Relaxed surfaces of Mn2NbAl (Fm-3m)

Miller indices refer to the conventional cell with roughly a = 6.0 Å. A slab's termination, or an adsorbate's site, needn't be the most stable one. Unless it was free, the lattice is the bulk crystal's, which may come from another functional.

A (100) slab (4 Al, 8 Mn and 4 Nb atoms, net moment 21.6 μB), relaxed in r2SCAN with the first 8 atoms held:
16
Lattice="4.398 0 0 0 4.398 0 0 0 25.6645" pbc="T T F"
Al 0 0 10.5
Nb 2.199 2.199 10.5
Mn 2.199 0 12.055
Mn 0 2.199 12.055
Nb 0 0 13.61
Al 2.199 2.199 13.61
Mn 2.199 0 15.165
Mn 0 2.199 15.165
Nb 0 0 7.433
Al 2.199 2.199 7.478
Mn 2.199 0 8.913
Mn 0 2.199 8.913
Al 0 0 16.71
Nb 2.199 2.199 16.732
Mn 2.199 0 18.333
Mn 0 2.199 18.333

A (110) slab (5 Al, 10 Mn and 5 Nb atoms, net moment 27 μB), relaxed in r2SCAN:
20
Lattice="4.398 0 0 0 6.2197 0 0 0 23.576" pbc="T T F"
Mn 2.199 1.566 7.429
Nb 0 3.11 7.387
Mn 2.199 4.654 7.429
Al 0 0 7.489
Nb 2.199 0 9.575
Mn 0 1.629 9.557
Al 2.199 3.11 9.635
Mn 0 4.591 9.557
Al 0 0 11.788
Mn 2.199 1.536 11.788
Nb 0 3.11 11.788
Mn 2.199 4.684 11.788
Al 2.199 3.11 13.941
Nb 2.199 0 14.001
Mn 0 1.629 14.019
Mn 0 4.591 14.019
Al 0 0 16.087
Mn 2.199 1.566 16.147
Mn 2.199 4.654 16.147
Nb 0 3.11 16.189

A (111) slab (3 Al, 6 Mn and 3 Nb atoms, net moment 15.7 μB), relaxed in r2SCAN with the first 4 atoms held:
12
Lattice="4.398 0 0 -2.199 3.8088 0 0 0 24.6551" pbc="T T F"
Nb 2.199 1.27 10.981
Mn 0 0 11.879
Al 0 2.539 12.776
Mn 2.199 1.27 13.674
Nb 0 2.539 7.56
Mn 2.199 1.27 8.438
Al 0 0 9.144
Mn 0 2.539 9.997
Nb 0 0 14.612
Mn 0 2.539 15.585
Al 2.199 1.27 16.302
Mn 0 0 17.207

A (331) slab (16 Al, 32 Mn and 16 Nb atoms, net moment 86 μB), relaxed in r2SCAN:
64
Lattice="4.398 0 0 0 19.1705 0 0 0 26.1952" pbc="T T F"
Nb 0 3.255 7.62
Mn 2.199 1.59 7.818
Mn 0 11.021 7.819
Al 0 0.081 8.226
Al 2.199 9.435 8.237
Mn 2.199 17.7 8.497
Mn 0 7.954 8.555
Nb 2.199 6.427 8.801
Nb 0 16.18 8.8
Mn 2.199 14.67 9.16
Mn 0 5.041 9.356
Al 2.199 3.584 9.545
Al 0 13.157 9.593
Mn 2.199 11.645 9.726
Mn 0 2.157 9.835
Nb 2.199 0.533 10.222
Nb 0 10.055 10.209
Mn 2.199 8.43 10.625
Mn 0 18.073 10.581
Al 2.199 16.645 10.976
Al 0 7.048 11.054
Mn 2.199 5.577 11.278
Mn 0 15.19 11.266
Nb 2.199 13.621 11.628
Nb 0 4.047 11.716
Mn 2.199 2.52 12.024
Mn 0 12.088 12.088
Al 0 1.007 12.346
Al 2.199 10.578 12.347
Mn 0 9.108 12.747
Mn 2.199 18.674 12.665
Nb 2.199 7.557 13.119
Nb 0 17.163 13.077
Mn 2.199 15.612 13.448
Mn 0 6.046 13.53
Al 2.199 4.543 13.849
Al 0 14.142 13.849
Mn 2.199 12.632 14.107
Mn 0 3.03 14.172
Nb 2.199 1.502 14.479
Nb 0 11.098 14.567
Mn 2.199 9.53 14.93
Mn 0 19.143 14.918
Al 2.199 17.672 15.141
Al 0 8.075 15.219
Mn 2.199 6.647 15.614
Mn 0 16.29 15.571
Nb 0 5.016 15.973
Nb 2.199 14.665 15.986
Mn 2.199 3.392 16.36
Mn 0 13.075 16.469
Al 2.199 11.563 16.603
Al 0 1.965 16.65
Mn 2.199 0.508 16.84
Mn 0 10.05 17.036
Nb 2.199 8.539 17.396
Nb 0 18.293 17.395
Mn 2.199 16.766 17.641
Mn 0 7.02 17.698
Al 2.199 5.469 17.969
Al 0 15.285 17.958
Mn 0 3.959 18.377
Mn 2.199 13.699 18.377
Nb 2.199 2.295 18.576

A (210) slab (16 Al, 32 Mn and 16 Nb atoms, net moment 87.7 μB), relaxed in r2SCAN:
64
Lattice="6.2197 0 0 0 13.9077 0 0 0 25.9062" pbc="T T F"
Al 0 4.249 7.543
Nb 3.11 4.4 7.514
Mn 1.621 2.196 8.106
Mn 4.598 2.196 8.106
Mn 1.507 9.089 8.136
Mn 4.713 9.089 8.136
Nb 3.11 0 8.73
Nb 0 6.844 8.696
Al 0 0.069 8.853
Al 3.11 6.985 8.867
Mn 1.552 11.8 9.443
Mn 4.668 11.8 9.443
Mn 1.624 4.86 9.511
Mn 4.596 4.86 9.511
Nb 0 2.776 10.19
Al 3.11 2.807 10.235
Al 0 9.741 10.249
Nb 3.11 9.722 10.195
Mn 1.646 0.69 10.81
Mn 4.573 0.69 10.81
Mn 1.481 7.606 10.843
Mn 4.739 7.606 10.843
Nb 0 12.531 11.518
Al 0 5.518 11.575
Nb 3.11 5.569 11.582
Al 3.11 12.502 11.553
Mn 1.555 3.463 12.268
Mn 4.664 3.463 12.268
Mn 1.565 10.467 12.288
Mn 4.655 10.467 12.288
Al 0 1.377 12.938
Nb 3.11 1.371 12.954
Nb 0 8.365 12.952
Al 3.11 8.359 12.969
Mn 1.554 6.272 13.639
Mn 4.665 6.272 13.639
Mn 1.545 13.176 13.618
Mn 4.674 13.176 13.618
Nb 0 4.167 14.324
Al 3.11 4.217 14.331
Al 0 11.141 14.354
Nb 3.11 11.112 14.388
Mn 1.629 2.13 15.063
Mn 4.591 2.13 15.063
Mn 1.464 9.045 15.097
Mn 4.756 9.045 15.097
Nb 0 0.013 15.711
Al 0 6.929 15.671
Nb 3.11 6.959 15.717
Al 3.11 13.902 15.657
Mn 1.486 4.876 16.395
Mn 4.734 4.876 16.395
Mn 1.558 11.843 16.463
Mn 4.662 11.843 16.463
Al 0 2.75 17.039
Al 3.11 9.666 17.053
Nb 3.11 2.891 17.21
Nb 0 9.735 17.176
Mn 1.603 0.646 17.77
Mn 4.617 0.646 17.77
Mn 1.489 7.539 17.8
Mn 4.731 7.539 17.8
Nb 0 5.335 18.393
Al 3.11 5.486 18.363
